Relaxed point defects in HgNa2Ba3Te2Po2 (P4/nmm)

Each is one defect in a periodic cell, named by the atoms that it adds and removes. Nearby atoms may have rearranged, and its site needn't be the most stable one. Unless it was free, the lattice is the bulk crystal's, which may come from another functional.

One Te vacancy (Ba30Hg10Na20Po20Te19, net moment 1 μB), relaxed in r2SCAN+rVV10:
99
Lattice="9.8986 4.9493 0 14.8479 19.7973 0 4.9493 0 31.2512" pbc="T T T"
Hg 4.949 4.95 0.004
Hg 12.429 12.476 0.037
Hg 22.218 22.168 0.037
Hg 14.76 14.857 0.06
Hg 17.321 17.32 0.069
Hg 19.886 19.789 0.061
Ba 9.899 7.425 1.792
Ba 4.962 2.517 2.896
Ba 14.837 12.333 2.897
Ba 9.878 12.39 2.91
Po 17.378 14.778 2.935
Ba 14.869 17.307 2.91
Po 17.268 19.869 2.933
Po 7.512 5.008 2.989
Po 12.286 9.842 2.989
Po 12.374 14.849 3.007
Ba 7.415 4.92 6.443
Ba 12.382 9.93 6.443
Ba 17.302 14.851 6.415
Ba 17.343 19.796 6.414
Te 4.941 2.494 6.465
Te 14.856 12.356 6.466
Ba 12.373 14.848 6.473
Te 14.873 17.325 6.468
Te 19.772 17.321 6.467
Te 7.44 4.959 9.902
Te 12.357 9.89 9.902
Te 17.335 14.831 9.887
Te 17.31 19.814 9.885
Te 22.272 19.798 9.923
Ba 4.951 2.477 9.977
Ba 14.846 12.371 9.98
Ba 14.854 17.319 9.977
Ba 19.791 17.327 9.977
Ba 9.899 7.424 10.121
Na 7.391 4.912 12.909
Na 12.406 9.932 12.908
Na 17.29 14.879 12.9
Na 17.358 19.77 12.898
Na 22.269 19.798 12.913
Po 4.951 2.479 13.641
Po 14.844 12.367 13.647
Po 19.794 17.327 13.645
Po 24.75 22.27 13.645
Po 9.901 7.423 13.685
Na 7.42 2.472 15.643
Na 9.902 4.94 15.648
Na 12.371 12.375 15.644
Na 17.312 12.369 15.645
Na 14.844 14.847 15.638
Na 19.797 14.857 15.646
Na 17.324 17.325 15.642
Na 19.799 19.804 15.644
Na 12.388 7.426 15.651
Na 14.846 9.894 15.65
Po 7.422 4.942 17.619
Po 12.381 4.949 17.62
Po 12.375 9.903 17.625
Po 17.317 14.849 17.61
Po 22.27 19.799 17.622
Na 4.959 2.475 18.425
Na 9.899 7.425 18.358
Na 14.831 12.375 18.372
Na 19.802 17.33 18.372
Na 24.747 22.261 18.366
Ba 7.418 4.946 21.312
Ba 12.379 4.952 21.313
Te 9.898 7.422 21.337
Ba 12.378 9.893 21.331
Te 14.844 12.376 21.349
Ba 17.323 14.848 21.3
Te 19.802 17.32 21.35
Ba 22.267 19.802 21.334
Te 24.747 22.274 21.342
Te 14.848 7.424 21.427
Te 12.379 4.953 24.822
Ba 9.899 7.427 24.781
Te 17.317 9.894 24.822
Ba 14.845 12.377 24.796
Te 17.323 14.847 24.814
Ba 19.8 17.318 24.796
Ba 24.746 22.268 24.784
Ba 14.848 7.424 24.926
Te 12.381 9.892 24.858
Te 22.264 19.803 24.859
Ba 12.354 4.927 28.333
Ba 17.342 9.92 28.332
Po 14.851 12.376 28.272
Po 19.798 12.378 28.257
Po 19.794 17.318 28.272
Po 24.746 22.265 28.259
Ba 12.359 9.914 28.408
Ba 17.323 14.847 28.361
Ba 22.286 19.78 28.41
Po 14.848 7.424 28.589
Hg 7.921 2.549 31.097
Hg 11.876 7.35 31.096
Hg 14.971 10.408 31.121
Hg 19.673 19.289 31.122
